Relaxed surfaces of Fr2Nd2CdMgPo6 (Amm2)

Miller indices refer to the conventional cell with roughly a = 12.3 Å, b = 4.7 Å, c = 17.3 Å. A slab's termination, or an adsorbate's site, needn't be the most stable one. Unless it was free, the lattice is the bulk crystal's, which may come from another functional.

A (001) slab (4 Cd, 8 Fr, 4 Mg, 8 Nd and 24 Po atoms), relaxed in r2SCAN+rVV10 with the first 24 atoms held:
48
Lattice="9.3446 0 0 0 12.2757 0 0 0 33.9896" pbc="T T F"
Nd 0 3.037 12.712
Nd 4.672 3.037 12.712
Nd 0 9.239 12.712
Nd 4.672 9.239 12.712
Mg 2.336 6.138 13.396
Mg 7.008 6.138 13.396
Po 0 0 13.848
Po 4.672 0 13.848
Po 2.336 3.707 14.902
Po 7.008 3.707 14.902
Po 2.336 8.569 14.902
Po 7.008 8.569 14.902
Fr 2.336 0 16.995
Fr 7.008 0 16.995
Fr 0 6.138 17.106
Fr 4.672 6.138 17.106
Po 0 2.465 19.13
Po 4.672 2.465 19.13
Po 0 9.81 19.13
Po 4.672 9.81 19.13
Po 2.336 6.138 20.29
Po 7.008 6.138 20.29
Cd 0 0 20.644
Cd 4.672 0 20.644
Fr 0 0 8.566
Fr 2.341 6.138 8.736
Fr 7.004 6.138 8.736
Po 2.346 2.477 10.444
Po 6.998 2.477 10.444
Po 2.346 9.799 10.444
Po 6.998 9.799 10.444
Po 0 6.138 11.645
Po 4.672 6.138 11.647
Cd 2.364 0 11.992
Cd 6.98 0 11.992
Nd 2.345 3.061 21.398
Nd 7 3.061 21.398
Nd 2.345 9.214 21.398
Nd 7 9.214 21.398
Mg 0 6.138 22.137
Mg 4.672 6.138 22.154
Po 2.371 0 22.473
Po 6.974 0 22.473
Po 0 3.669 23.539
Po 4.672 3.665 23.521
Po 0 8.606 23.539
Po 4.672 8.611 23.521
Fr 0 0 25.411

A (001) slab (2 Cd, 4 Fr, 2 Mg, 4 Nd and 12 Po atoms), relaxed in r2SCAN+rVV10 with the first 10 atoms held:
24
Lattice="4.6723 0 0 0 12.2757 0 0 0 33.8782" pbc="T T F"
Mg 0 6.138 13.285
Po 2.336 0 13.737
Po 0 3.707 14.791
Po 0 8.569 14.791
Fr 0 0 16.883
Fr 2.336 6.138 16.995
Po 2.336 2.465 19.019
Po 2.336 9.81 19.019
Po 0 6.138 20.178
Cd 2.336 0 20.533
Fr 0 6.138 8.72
Po 0 2.492 10.359
Po 0 9.784 10.359
Po 2.336 6.138 11.579
Cd 0 0 11.812
Nd 2.336 2.993 12.586
Nd 2.336 9.283 12.586
Nd 0 3.08 21.257
Nd 0 9.195 21.257
Mg 2.336 6.138 22.046
Po 0 0 22.336
Po 2.336 3.659 23.45
Po 2.336 8.617 23.45
Fr 2.336 0 25.165

A (013) slab (3 Cd, 6 Fr, 3 Mg, 6 Nd and 18 Po atoms), relaxed in r2SCAN+rVV10 with the first 12 atoms held:
36
Lattice="11.1288 0 0 0 12.2757 0 0 0 26.7086" pbc="T T F"
Mg 4.289 6.138 11.979
Fr 8.642 6.138 12.501
Po 1.457 6.138 12.691
Po 5.458 3.707 12.927
Po 5.458 8.569 12.927
Nd 2.286 3.037 13.363
Nd 2.286 9.239 13.363
Po 10.214 2.465 13.776
Po 10.214 9.81 13.776
Po 3.168 0 14.079
Fr 7.084 0 14.245
Cd 0.261 0 14.729
Mg 7.182 6.138 8.703
Fr 0.379 6.138 8.843
Po 4.342 6.138 9.015
Po 8.308 3.662 9.087
Po 8.308 8.614 9.087
Nd 5.293 3.049 9.916
Nd 5.293 9.226 9.916
Po 2.081 2.489 10.144
Po 2.081 9.786 10.144
Po 6.068 0 10.185
Fr 10.024 0 10.251
Cd 3.267 0 11.045
Mg 1.322 6.138 15.675
Fr 5.711 6.138 16.454
Po 2.477 3.672 16.555
Po 9.715 6.138 16.575
Po 2.477 8.604 16.555
Nd 10.408 3.036 16.815
Nd 10.408 9.239 16.815
Po 7.369 2.534 17.631
Po 7.369 9.742 17.631
Po 0.28 0 17.736
Fr 4.227 0 17.918
Cd 8.496 0 17.906

A (101) slab (3 Cd, 6 Fr, 3 Mg, 6 Nd and 18 Po atoms), relaxed in r2SCAN+rVV10 with the first 18 atoms held:
36
Lattice="4.6723 0 0 0 21.2043 0 0 0 32.5227" pbc="T T F"
Po 2.336 2.609 13.149
Po 0 6.672 13.053
Cd 2.336 13.5 13.355
Mg 0 4.037 14.163
Po 0 15.007 14.425
Po 2.336 10.838 14.488
Po 0 20.742 15.473
Nd 0 12.323 16.243
Fr 2.336 17.573 16.246
Nd 2.336 1.684 16.296
Fr 2.336 7.062 16.311
Po 0 3.857 17.017
Po 2.336 13.721 18.058
Po 0 9.658 18.154
Cd 0 20.549 18.359
Mg 2.336 11.086 19.168
Po 2.336 0.852 19.429
Po 0 17.887 19.493
Cd 0 6.363 8.752
Po 2.336 7.945 9.071
Po 0 3.679 9.574
Po 2.336 13.679 10.472
Nd 2.336 5.284 11.209
Fr 0 10.414 11.259
Nd 0 15.832 11.394
Fr 0 21.073 11.439
Po 2.336 17.957 11.645
Po 2.336 6.637 20.888
Fr 0 3.544 21.114
Nd 0 8.756 21.183
Fr 0 14.199 21.338
Nd 2.336 19.37 21.268
Po 2.336 10.923 22.02
Po 0 20.86 23.003
Po 2.336 16.763 23.443
Mg 0 18.244 23.896
